Relaxed structures from a DFT study of these cases:
- tetrakis(ethylmethylamido)hafnium adsorbed on a full inhibitor layer of butanethiol (bound by BuSH → C4H9S* + ½ H2; 6.1 per nm²) on bare Cu(111)
- the reaction [C4H9S]* + Hf(NEtMe)4 → NEtMe* + [C4H9S]Hf(NEtMe)3* (Hf(NEtMe)4 = tetrakis(ethylmethylamido)hafnium) at a full inhibitor layer of butanethiol (bound by BuSH → C4H9S* + ½ H2; 6.1 per nm²) on bare Cu(111)
- the reaction Hf(NEtMe)4 → Hf(NEtMe)3* + NEtMe* (Hf(NEtMe)4 = tetrakis(ethylmethylamido)hafnium) at a full inhibitor layer of butanethiol (bound by BuSH → C4H9S* + ½ H2; 6.1 per nm²) on bare Cu(111)
- the reaction Hf(NEtMe)4 → C12H31HfN4* + H* (by C-H scission; Hf(NEtMe)4 = tetrakis(ethylmethylamido)hafnium) at a full inhibitor layer of butanethiol (bound by BuSH → C4H9S* + ½ H2; 6.1 per nm²) on bare Cu(111)
- tetrakis(ethylmethylamido)hafnium adsorbed on a full inhibitor layer of butanethiol (bound by BuSH → C4H9S* + ½ H2; 6.1 per nm²), less one molecule per cell, on bare Cu(111)
- the reaction Hf(NEtMe)4 → C12H31HfN4* + H* (by C-H scission; Hf(NEtMe)4 = tetrakis(ethylmethylamido)hafnium) at a full inhibitor layer of butanethiol (bound by BuSH → C4H9S* + ½ H2; 6.1 per nm²), less one molecule per cell, on bare Cu(111)
- the reaction [C4H9S]* + Hf(NEtMe)4 → NEtMe* + [C4H9S]Hf(NEtMe)3* (Hf(NEtMe)4 = tetrakis(ethylmethylamido)hafnium) at a full inhibitor layer of butanethiol (bound by BuSH → C4H9S* + ½ H2; 6.1 per nm²), less one molecule per cell, on bare Cu(111)
- the reaction Hf(NEtMe)4 → Hf(NEtMe)3* + NEtMe* (Hf(NEtMe)4 = tetrakis(ethylmethylamido)hafnium) at a full inhibitor layer of butanethiol (bound by BuSH → C4H9S* + ½ H2; 6.1 per nm²), less one molecule per cell, on bare Cu(111)

They can include metastable forms and reference structures, such as a clean host or a free molecule. Learned potentials proposed many of the starting structures, and made any amorphous part.

A slab (C36Cu108H81S9), relaxed in r2SCAN+rVV10 with the first 54 atoms held:
234
Lattice="13.0813 0 0 -6.5407 11.3288 0 0 0 27.5" pbc="T T F"
Cu 2.907 0 6
Cu 7.267 0 6
Cu 11.628 0 6
Cu 0.727 1.259 6
Cu 5.087 1.259 6
Cu 9.448 1.259 6
Cu -1.454 2.518 6
Cu 2.907 2.518 6
Cu 7.267 2.518 6
Cu 0.727 3.776 6
Cu 5.087 3.776 6
Cu 9.448 3.776 6
Cu -1.454 5.035 6
Cu 2.907 5.035 6
Cu 7.267 5.035 6
Cu -3.634 6.294 6
Cu 0.727 6.294 6
Cu 5.087 6.294 6
Cu -1.454 7.553 6
Cu 2.907 7.553 6
Cu 7.267 7.553 6
Cu -3.634 8.811 6
Cu 0.727 8.811 6
Cu 5.087 8.811 6
Cu -5.814 10.07 6
Cu -1.453 10.07 6
Cu 2.907 10.07 6
Cu 1.454 0 8.055
Cu 5.814 0 8.055
Cu 10.174 0 8.055
Cu -0.727 1.259 8.055
Cu 3.634 1.259 8.055
Cu 7.994 1.259 8.055
Cu 1.454 2.518 8.055
Cu 5.814 2.518 8.055
Cu 10.174 2.518 8.055
Cu -0.727 3.776 8.055
Cu 3.634 3.776 8.055
Cu 7.994 3.776 8.055
Cu -2.907 5.035 8.055
Cu 1.454 5.035 8.055
Cu 5.814 5.035 8.055
Cu -0.727 6.294 8.055
Cu 3.634 6.294 8.055
Cu 7.994 6.294 8.055
Cu -2.907 7.553 8.055
Cu 1.454 7.553 8.055
Cu 5.814 7.553 8.055
Cu -5.087 8.811 8.055
Cu -0.727 8.811 8.055
Cu 3.634 8.811 8.055
Cu -2.907 10.07 8.055
Cu 1.454 10.07 8.055
Cu 5.814 10.07 8.055
Cu 2.169 1.247 10.133
Cu 10.897 1.242 10.133
Cu 6.53 1.258 10.126
Cu 0.001 2.515 10.099
Cu 4.357 2.514 10.066
Cu 8.717 2.503 10.086
Cu 2.169 3.752 10.096
Cu 6.561 3.766 10.117
Cu 10.902 3.764 10.116
Cu -0.026 5.016 10.091
Cu 4.361 5.048 10.077
Cu 8.682 5.043 10.114
Cu -2.204 6.299 10.114
Cu 2.151 6.299 10.105
Cu 6.538 6.31 10.137
Cu -0.01 7.53 10.104
Cu 4.365 7.527 10.106
Cu 8.683 7.548 10.075
Cu -2.178 8.809 10.111
Cu 2.171 8.805 10.133
Cu 6.528 8.781 10.138
Cu -4.365 10.063 10.093
Cu 0.006 10.062 10.09
Cu 4.368 10.054 10.101
Cu -2.172 11.31 10.098
Cu 2.192 11.312 10.114
Cu 6.553 11.29 10.105
Cu 0.711 1.246 12.142
Cu 5.071 1.285 12.139
Cu -1.461 2.595 12.15
Cu 5.081 3.784 12.055
Cu 9.427 3.819 12.087
Cu 2.922 5.029 12.075
Cu 9.388 6.325 12.116
Cu -3.586 8.774 12.078
Cu 5.086 8.76 12.139
Cu 5.116 11.231 12.126
Cu -3.64 11.259 12.125
Cu 0.713 11.3 12.108
Cu 9.474 1.293 12.163
Cu 2.922 2.592 12.155
Cu 7.244 2.556 12.196
Cu 0.789 3.768 12.156
Cu 7.269 5.035 12.2
Cu -1.527 5.083 12.173
Cu 0.713 6.239 12.163
Cu 5.078 6.27 12.185
Cu -1.468 7.505 12.151
Cu 2.886 7.451 12.161
Cu 0.742 8.773 12.159
Cu 7.28 10.018 12.17
Cu -1.433 10.119 12.154
Cu 2.896 10.127 12.162
S 8.04 8.567 13.725
S 3.471 1.218 13.888
S 12.168 1.214 13.885
S 3.584 8.84 13.886
S -0.721 8.898 13.93
S 8.072 1.39 13.952
S -0.135 4.765 13.965
S 6.271 5.831 14.057
H 9.951 3.721 14.363
H 4.757 3.933 14.353
H 8.331 4.196 14.856
H 1.553 6.28 14.856
C 5.394 4.528 15.018
H -3.885 10.253 15.034
H 5.494 1.76 15.102
H 0.963 2.096 15.11
H 5.262 10.04 15.107
H 5.068 0.052 15.231
C 9.222 3.653 15.188
H -3.22 8.632 15.243
C -4.149 9.205 15.2
H 0.834 0.338 15.285
C 4.671 1.067 15.284
C 0.271 1.274 15.303
C 0.639 5.833 15.257
H -2.433 6.024 15.327
H 5.395 8.281 15.344
C 4.704 9.128 15.331
H 0.646 10.362 15.277
C 8.88 2.2 15.418
H 6.157 3.861 15.43
H 1.193 8.685 15.379
C 0.313 9.329 15.411
H -0.081 6.629 15.451
H 9.767 1.601 15.635
H 3.866 5.883 15.628
H 9.026 6.306 15.953
C 4.542 5.164 16.107
H 8.163 2.081 16.237
H 1.64 4.221 16.249
C -3.094 5.834 16.179
C 9.804 4.343 16.416
H -1.016 2.433 16.544
H 3.911 4.383 16.547
C 0.917 5.006 16.5
H 7.678 8.005 16.459
C -4.956 9.006 16.472
H 7.292 9.714 16.51
H 3.205 10.091 16.534
C 3.964 1.344 16.596
C -0.495 1.473 16.594
H 3.487 2.33 16.553
C 3.895 9.241 16.609
H 3.146 0.626 16.726
H 11.803 0.711 16.682
H 10.766 3.89 16.676
H -0.872 8.105 16.722
H 3.268 8.347 16.715
C -0.49 9.133 16.681
H -1.378 9.775 16.661
H -0.001 4.495 16.813
H 6 6.587 16.776
H -2.67 6.316 17.067
C 5.327 5.847 17.224
H 9.159 4.187 17.287
H 2.266 6.482 17.295
H 6.858 4.322 17.509
H -3.218 8.477 17.605
H 5.689 2.043 17.671
H 1.193 2.189 17.722
C 1.447 5.85 17.655
C -4.083 9.136 17.715
H 5.431 0.318 17.781
C 4.912 1.28 17.788
C 0.396 1.445 17.831
H -3.682 10.151 17.804
H 5.367 10.294 17.784
H 0.899 0.472 17.9
H 4.625 6.403 17.854
H 5.466 8.551 17.898
C 0.319 9.412 17.943
C 4.761 9.386 17.858
H 0.699 10.44 17.921
H 0.658 6.532 17.993
H 1.202 8.767 17.956
C 6.126 4.885 18.093
H 2.736 4.334 18.499
H 5.468 4.169 18.593
C 1.931 5 18.82
H 7.67 7.827 18.847
H 6.686 5.411 18.872
H -0.914 2.679 19.039
C -4.824 8.778 18.996
C 4.196 1.464 19.119
C -0.396 1.719 19.103
C 3.933 9.422 19.136
H 3.232 10.26 19.128
H 3.679 2.426 19.161
H 1.123 4.378 19.216
H -0.893 8.158 19.228
H 3.349 8.503 19.246
C -0.507 9.182 19.203
H -1.367 9.857 19.239
H 3.44 0.687 19.27
H 11.92 0.954 19.266
H 7.487 9.496 19.283
H -1.179 5.566 19.581
H 2.313 5.61 19.641
Cu 8.907 6.879 19.727
H -4.136 8.74 19.878
H 4.892 1.423 19.959
H 0.25 1.741 19.985
H 4.563 9.523 20.022
H 0.079 9.338 20.11
S 9.639 5.004 20.262
C -1.652 5.301 20.533
H -1.253 4.329 20.83
H 0.632 6.818 20.857
H -1.797 7.297 21.285
C -1.338 6.349 21.589
H 0.814 4.476 21.76
C 0.161 6.555 21.812
C 0.863 5.346 22.417
H -1.822 6.065 22.529
H 0.303 7.42 22.467
H 1.919 5.552 22.605
H 0.405 5.068 23.369

A slab (C48Cu108H113HfN4S9), relaxed in r2SCAN+rVV10 with the first 54 atoms held:
283
Lattice="13.0813 0 0 -6.5407 11.3288 0 0 0 35" pbc="T T F"
Cu 2.907 0 6
Cu 7.267 0 6
Cu 11.628 0 6
Cu 0.727 1.259 6
Cu 5.087 1.259 6
Cu 9.448 1.259 6
Cu -1.454 2.518 6
Cu 2.907 2.518 6
Cu 7.267 2.518 6
Cu 0.727 3.776 6
Cu 5.087 3.776 6
Cu 9.448 3.776 6
Cu -1.454 5.035 6
Cu 2.907 5.035 6
Cu 7.267 5.035 6
Cu -3.634 6.294 6
Cu 0.727 6.294 6
Cu 5.087 6.294 6
Cu -1.454 7.553 6
Cu 2.907 7.553 6
Cu 7.267 7.553 6
Cu -3.634 8.811 6
Cu 0.727 8.811 6
Cu 5.087 8.811 6
Cu -5.814 10.07 6
Cu -1.453 10.07 6
Cu 2.907 10.07 6
Cu 1.454 0 8.055
Cu 5.814 0 8.055
Cu 10.174 0 8.055
Cu -0.727 1.259 8.055
Cu 3.634 1.259 8.055
Cu 7.994 1.259 8.055
Cu 1.454 2.518 8.055
Cu 5.814 2.518 8.055
Cu 10.174 2.518 8.055
Cu -0.727 3.776 8.055
Cu 3.634 3.776 8.055
Cu 7.994 3.776 8.055
Cu -2.907 5.035 8.055
Cu 1.454 5.035 8.055
Cu 5.814 5.035 8.055
Cu -0.727 6.294 8.055
Cu 3.634 6.294 8.055
Cu 7.994 6.294 8.055
Cu -2.907 7.553 8.055
Cu 1.454 7.553 8.055
Cu 5.814 7.553 8.055
Cu -5.087 8.811 8.055
Cu -0.727 8.811 8.055
Cu 3.634 8.811 8.055
Cu -2.907 10.07 8.055
Cu 1.454 10.07 8.055
Cu 5.814 10.07 8.055
Cu 2.165 1.246 10.135
Cu 10.899 1.237 10.141
Cu 6.528 1.259 10.13
Cu 0.001 2.515 10.112
Cu 4.352 2.516 10.071
Cu 8.715 2.501 10.083
Cu 10.902 3.743 10.093
Cu 2.159 3.75 10.102
Cu 6.557 3.766 10.113
Cu -0.015 5.022 10.096
Cu 4.351 5.046 10.082
Cu 8.685 5.041 10.106
Cu -2.2 6.308 10.106
Cu 2.154 6.302 10.102
Cu 6.538 6.311 10.132
Cu -0.002 7.526 10.112
Cu 4.37 7.527 10.106
Cu 8.687 7.546 10.076
Cu -2.171 8.81 10.108
Cu 2.174 8.805 10.131
Cu 6.532 8.782 10.135
Cu -4.362 10.064 10.094
Cu 0.009 10.069 10.081
Cu 4.373 10.053 10.105
Cu -2.179 11.319 10.093
Cu 2.195 11.309 10.107
Cu 6.554 11.29 10.112
Cu 5.081 1.296 12.146
Cu 5.077 3.782 12.06
Cu 9.438 3.814 12.081
Cu -1.518 5.037 12.091
Cu 2.905 5.017 12.079
Cu 9.404 6.315 12.115
Cu 2.901 7.457 12.147
Cu -3.574 8.774 12.073
Cu 0.74 8.794 12.146
Cu 5.104 8.758 12.142
Cu -1.428 10.143 12.124
Cu 5.117 11.237 12.143
Cu -3.64 11.263 12.134
Cu 0.729 11.303 12.111
Cu 0.718 1.246 12.156
Cu 9.459 1.282 12.159
Cu -1.474 2.583 12.172
Cu 2.904 2.585 12.155
Cu 7.257 2.561 12.189
Cu 0.733 3.763 12.195
Cu 7.283 5.037 12.177
Cu 0.732 6.271 12.195
Cu 5.073 6.254 12.187
Cu -1.465 7.464 12.169
Cu 7.286 10.019 12.175
Cu 2.907 10.125 12.162
S 8.025 8.514 13.688
S 3.535 1.204 13.899
S 12.236 1.216 13.912
S -0.808 8.846 13.872
S 3.574 8.799 13.871
S 8.044 1.379 13.967
S 0.31 5.014 14.04
S 6.286 5.781 14.042
H 9.937 3.681 14.192
H 4.728 3.938 14.42
H 8.448 4.141 14.997
C 5.545 4.393 14.993
H -3.81 10.11 15.02
H 6.321 3.633 15.114
C 9.372 3.57 15.137
H 2.234 6.002 15.123
H 5.498 1.683 15.228
H 2.296 4.231 15.188
H -3.274 8.447 15.243
C -4.157 9.087 15.186
H 5.297 9.818 15.189
H -1.445 11.292 15.233
H 1.002 0.451 15.257
C 4.68 0.969 15.334
C 9.057 2.108 15.345
H 0.88 2.215 15.252
C 1.645 5.101 15.319
H -2.496 6.087 15.271
H 0.984 8.075 15.275
H 0.829 9.841 15.323
C 0.31 1.289 15.36
H 9.963 1.501 15.409
H 5.279 8.05 15.372
C 0.274 8.899 15.373
C 4.656 8.949 15.36
H -1.837 3.869 16.146
H 4.236 5.635 16.128
H 8.459 1.952 16.249
C -2.929 5.712 16.205
C 10.205 4.194 16.252
C 5.014 4.893 16.328
H 9.119 6.069 16.261
H 7.537 8.013 16.42
C -4.99 8.956 16.449
H 7.337 9.751 16.487
C 3.913 1.156 16.627
H 3.416 2.134 16.619
H -1.118 7.833 16.599
C -0.573 8.781 16.626
C 3.811 9.09 16.613
H -1.337 9.565 16.628
H 3.219 10.012 16.552
H 11.996 0.341 16.692
H 3.108 0.416 16.678
C -0.46 1.242 16.666
H -1.15 2.089 16.715
C 0.998 5.13 16.695
H 0.281 5.959 16.734
H 6.588 6.286 16.736
H 3.089 8.266 16.656
H 4.526 4.048 16.83
H 0.404 4.217 16.83
H 7.517 3.911 16.969
H -2.375 6.145 17.041
H 9.856 3.84 17.231
C 6.058 5.488 17.264
H 2.571 6.184 17.728
H -3.402 8.164 17.652
C -4.123 8.985 17.703
H -3.527 9.905 17.719
H 5.346 0.096 17.838
H 5.554 1.834 17.84
H 1.115 2.144 17.824
H 2.711 4.441 17.806
C 7.051 4.465 17.784
C 1.988 5.262 17.847
H 5.394 9.895 17.83
H 1.114 0.396 17.873
C 4.796 1.043 17.865
C 0.455 1.27 17.887
H 1.012 8.075 17.898
H 5.226 8.163 17.941
C 0.249 8.862 17.909
C 4.651 9.093 17.886
H 0.798 9.811 17.933
H 5.549 5.959 18.112
H 6.556 3.742 18.437
H 7.853 4.942 18.352
H 7.585 7.94 19.017
C -4.922 8.873 18.991
H -1.179 7.787 19.15
C 3.812 9.262 19.146
H 7.452 9.699 19.105
H 3.226 10.185 19.106
H 3.252 0.324 19.213
C 3.984 1.134 19.151
C -0.327 1.307 19.194
H 3.431 2.077 19.194
H -0.993 2.175 19.222
C 1.296 5.252 19.2
H 0.506 6.007 19.249
C -0.614 8.724 19.159
H -1.344 9.535 19.232
H 12.13 0.417 19.306
H 8.675 2.865 19.349
H 3.109 8.433 19.267
H 0.835 4.276 19.382
H 7.624 1.47 19.601
H 4.466 4.687 19.793
H -4.261 8.88 19.864
H 4.618 1.074 20.038
C 8.44 2.057 20.046
H 1.997 5.444 20.015
H 4.438 9.302 20.041
H 0.337 1.36 20.061
H 9.324 1.403 20.106
H -0.007 8.742 20.068
H 5.406 3.292 20.321
H -1.194 4.261 20.267
S 9.852 5.487 20.268
H 5.319 6.926 20.334
C 4.965 4.232 20.665
C -1.829 4.595 21.089
N 6.039 5.099 21.124
H 6.757 0.123 21.209
H 3.144 3.27 21.346
C 5.635 6.487 21.291
N 8.102 2.589 21.358
H -0.702 6.356 21.537
H 10.848 3.7 21.568
Cu -3.818 7.063 21.572
H 7.228 9.255 21.609
C 3.928 3.92 21.742
Hf 7.9 4.581 21.701
H 6.474 7.086 21.668
H 0.799 4.351 21.82
H 4.808 6.604 22.004
H 3.448 4.825 22.118
C -1.034 5.453 22.059
C 6.729 0.654 22.163
H 5.818 1.256 22.192
H -4.703 10.404 22.28
H 8.861 0.906 22.358
C 7.958 1.538 22.36
C -5.223 9.45 22.479
H 4.402 3.412 22.586
C 0.176 4.716 22.641
N -4.343 8.339 22.735
H -1.693 5.79 22.869
H -0.747 2.781 23.047
H 0.125 11.233 22.955
H 0.789 5.439 23.189
H 7.897 2.007 23.346
H -1.773 9.2 23.276
H 7.187 9.632 23.337
C -0.181 3.558 23.566
H 9.846 3.727 23.673
N 8.013 4.757 23.702
H -2.887 10.466 23.802
H 0.718 3.086 23.966
H 6.411 6.055 23.953
C -3.661 8.437 24.005
C -2.522 9.462 24.029
H -3.251 7.453 24.264
H -0.782 3.901 24.411
C 9.173 4.216 24.385
C 7.103 5.481 24.575
H -4.383 8.692 24.804
H 5.726 3.853 24.932
H 9.746 5.003 24.895
H -2.037 9.496 25.009
H 8.907 3.458 25.134
H 7.671 6.219 25.162
C 6.306 4.577 25.509
H 5.615 5.165 26.116
H 6.956 4.026 26.191

A slab (C35Cu108H80NS8), relaxed in r2SCAN+rVV10 with the first 54 atoms held:
232
Lattice="13.0813 0 0 -6.5407 11.3288 0 0 0 35" pbc="T T F"
Cu 2.907 0 6
Cu 7.267 0 6
Cu 11.628 0 6
Cu 0.727 1.259 6
Cu 5.087 1.259 6
Cu 9.448 1.259 6
Cu -1.454 2.518 6
Cu 2.907 2.518 6
Cu 7.267 2.518 6
Cu 0.727 3.776 6
Cu 5.087 3.776 6
Cu 9.448 3.776 6
Cu -1.454 5.035 6
Cu 2.907 5.035 6
Cu 7.267 5.035 6
Cu -3.634 6.294 6
Cu 0.727 6.294 6
Cu 5.087 6.294 6
Cu -1.454 7.553 6
Cu 2.907 7.553 6
Cu 7.267 7.553 6
Cu -3.634 8.811 6
Cu 0.727 8.811 6
Cu 5.087 8.811 6
Cu -5.814 10.07 6
Cu -1.453 10.07 6
Cu 2.907 10.07 6
Cu 1.454 0 8.055
Cu 5.814 0 8.055
Cu 10.174 0 8.055
Cu -0.727 1.259 8.055
Cu 3.634 1.259 8.055
Cu 7.994 1.259 8.055
Cu 1.454 2.518 8.055
Cu 5.814 2.518 8.055
Cu 10.174 2.518 8.055
Cu -0.727 3.776 8.055
Cu 3.634 3.776 8.055
Cu 7.994 3.776 8.055
Cu -2.907 5.035 8.055
Cu 1.454 5.035 8.055
Cu 5.814 5.035 8.055
Cu -0.727 6.294 8.055
Cu 3.634 6.294 8.055
Cu 7.994 6.294 8.055
Cu -2.907 7.553 8.055
Cu 1.454 7.553 8.055
Cu 5.814 7.553 8.055
Cu -5.087 8.811 8.055
Cu -0.727 8.811 8.055
Cu 3.634 8.811 8.055
Cu -2.907 10.07 8.055
Cu 1.454 10.07 8.055
Cu 5.814 10.07 8.055
Cu 2.167 1.244 10.132
Cu 10.898 1.238 10.14
Cu 6.526 1.257 10.133
Cu 0 2.516 10.112
Cu 4.353 2.515 10.071
Cu 8.712 2.501 10.08
Cu 2.158 3.75 10.102
Cu 10.9 3.743 10.092
Cu 6.554 3.766 10.115
Cu -0.015 5.022 10.1
Cu 4.351 5.045 10.087
Cu 8.68 5.041 10.11
Cu -2.201 6.304 10.105
Cu 2.157 6.301 10.104
Cu 6.535 6.306 10.137
Cu -0.001 7.523 10.109
Cu 4.372 7.523 10.108
Cu 8.685 7.545 10.079
Cu -2.174 8.807 10.109
Cu 2.178 8.802 10.128
Cu 6.532 8.78 10.136
Cu -4.361 10.061 10.097
Cu 0.009 10.067 10.079
Cu 4.374 10.053 10.102
Cu -2.179 11.316 10.094
Cu 2.193 11.307 10.103
Cu 6.554 11.29 10.113
Cu 0.73 1.249 12.146
Cu 2.908 2.587 12.147
Cu 5.076 3.782 12.066
Cu 9.433 3.81 12.08
Cu -1.517 5.03 12.097
Cu 2.907 5.017 12.084
Cu 9.404 6.311 12.118
Cu -3.568 8.771 12.078
Cu 0.744 8.792 12.132
Cu 5.099 8.762 12.136
Cu -1.421 10.135 12.123
Cu 5.11 11.239 12.142
Cu -3.634 11.26 12.137
Cu 0.728 11.303 12.113
Cu 5.071 1.292 12.152
Cu 9.453 1.281 12.153
Cu -1.481 2.582 12.169
Cu 7.25 2.559 12.19
Cu 0.729 3.764 12.2
Cu 7.276 5.032 12.194
Cu 0.742 6.271 12.199
Cu 5.077 6.253 12.204
Cu -1.46 7.456 12.162
Cu 2.908 7.457 12.153
Cu 7.287 10.017 12.172
Cu 2.906 10.124 12.153
S 8.03 8.515 13.694
S 3.485 1.204 13.91
S 12.288 1.204 13.888
S -0.793 8.822 13.864
S 3.577 8.807 13.874
S 8.028 1.372 13.964
S 0.331 5.023 14.049
S 6.278 5.758 14.071
H 9.753 3.784 14.204
H 4.623 4.022 14.519
H -3.886 10.165 15.041
H 6.217 3.599 15.145
C 5.492 4.413 15.058
H 5.539 1.506 15.154
C 9.283 3.575 15.184
H 2.252 4.096 15.207
H 8.321 4.095 15.164
H 2.271 5.87 15.23
H 1.044 8.028 15.2
H -3.217 8.543 15.196
C -4.149 9.113 15.179
H 5.275 9.853 15.199
H -1.576 11.166 15.208
H 0.927 0.294 15.304
C 4.656 0.882 15.305
H 10.024 1.541 15.294
H 0.935 2.063 15.321
C 9.079 2.085 15.32
H -2.553 6.084 15.31
H 5.381 8.079 15.27
C 0.326 8.84 15.338
C 4.701 8.933 15.334
H 0.866 9.791 15.307
C 0.294 1.18 15.389
C 1.638 4.988 15.365
H -1.874 3.844 16.089
H 8.552 1.835 16.247
H 4.405 5.81 16.249
C 10.178 4.17 16.263
C -2.945 5.69 16.254
C 5.064 4.952 16.418
H 9.112 6.055 16.366
H 7.683 7.883 16.41
H -1.024 7.715 16.549
C -4.939 8.876 16.454
H 7.317 9.591 16.528
H 11.853 0.323 16.642
C -0.546 1.181 16.65
C 3.974 1.169 16.627
H 3.621 2.207 16.634
H 3.258 8.037 16.643
C -0.497 8.672 16.598
C 3.896 8.929 16.621
H -1.272 9.444 16.629
H 3.218 9.791 16.638
H 3.075 0.55 16.724
H -1.186 2.067 16.654
C 0.95 4.975 16.722
H 0.278 4.11 16.772
H 0.305 5.859 16.802
H 6.896 5.994 16.807
H 4.455 4.186 16.912
H -2.342 6.1 17.068
H 7.319 3.496 17.191
H 9.881 3.79 17.248
C 6.2 5.353 17.355
H -3.194 8.3 17.564
H 5.812 1.529 17.68
C -4.05 8.967 17.69
C 4.901 0.935 17.814
H 2.519 4.029 17.847
H 1.105 7.958 17.848
H 5.488 8.102 17.796
H -3.641 9.977 17.791
H -1.316 11.218 17.822
C 0.278 1.171 17.932
H 1.012 1.986 17.904
C 1.903 4.932 17.912
H 2.599 5.778 17.859
C 0.333 8.735 17.876
C 4.786 8.94 17.86
H 0.867 9.692 17.919
H 5.396 9.85 17.86
H 0.866 0.244 17.996
C 6.942 4.17 17.962
H 5.785 5.962 18.166
H 6.281 3.595 18.616
H 7.797 4.496 18.558
H 7.943 7.548 18.959
C -4.781 8.579 18.968
C 4.24 1.284 19.14
H -1.17 2.243 19.132
H -1.074 7.617 19.092
C -0.526 8.564 19.123
H 7.365 9.203 19.071
H 11.755 0.489 19.225
C -0.603 1.308 19.166
H 3.927 2.332 19.159
C 1.165 4.949 19.243
H 3.411 7.936 19.206
C 3.997 8.858 19.159
H -1.264 9.367 19.206
H 3.343 0.678 19.312
H 0.489 4.094 19.327
H 0.567 5.858 19.347
H 3.301 9.695 19.251
H -4.089 8.63 19.854
H 4.913 1.125 19.986
H 0.076 8.571 20.033
H 4.657 8.879 20.03
H -0.01 1.285 20.08
H 1.856 4.904 20.087
Cu -5.089 9.937 20.543
H 2.138 2.195 20.929
N -5.313 11.082 21.892
H 3.244 0.232 22.032
C 2.152 2.082 22.015
H 5.756 10.579 22.184
H -0.477 0.98 22.311
C 2.282 0.604 22.397
H 1.232 2.518 22.41
H 2.99 2.661 22.412
C 6.491 11.313 22.52
H 2.321 0.532 23.499
H 6.565 11.228 23.617

A molecule (C13H33HfN3S), relaxed in r2SCAN+rVV10:
51
C13H33HfN3S
C 4.153 -0.369 1.01
C 4.511 0.486 -0.2
C 3.331 1.27 -0.774
C 2.227 0.379 -1.325
S 0.917 1.354 -2.178
H 3.454 -1.167 0.751
H 5.039 -0.84 1.438
H 3.686 0.236 1.79
H 4.94 -0.145 -0.985
H 5.293 1.197 0.08
H 2.906 1.923 -0.004
H 3.677 1.924 -1.578
H 1.796 -0.223 -0.509
H 2.63 -0.334 -2.049
Hf -0.734 0.523 -0.577
C 0.803 -0.272 3.134
C -0.49 0.247 2.513
N -0.295 1.056 1.321
C 0.235 2.38 1.596
H 1.462 0.544 3.435
H 1.341 -0.896 2.417
H 0.592 -0.871 4.022
H -1.122 -0.609 2.253
H -1.047 0.831 3.263
H 0.306 2.961 0.671
H 1.241 2.354 2.034
H -0.416 2.932 2.29
C -4.318 0.219 -2.264
C -3.039 1.051 -2.269
N -2.521 1.379 -0.946
C -3.369 2.262 -0.177
H -4.164 -0.715 -1.722
H -4.62 -0.022 -3.285
H -5.142 0.757 -1.794
H -2.262 0.497 -2.819
H -3.202 1.976 -2.844
H -2.86 2.553 0.742
H -4.321 1.797 0.106
H -3.606 3.177 -0.74
C 0.73 -3.303 -0.329
C -0.085 -2.436 -1.285
N -0.976 -1.496 -0.621
C -2.116 -2.133 0.008
H 1.401 -3.963 -0.883
H 0.089 -3.928 0.294
H 1.333 -2.676 0.333
H -0.67 -3.085 -1.955
H 0.598 -1.873 -1.93
H -1.833 -2.771 0.856
H -2.672 -2.761 -0.705
H -2.809 -1.378 0.391
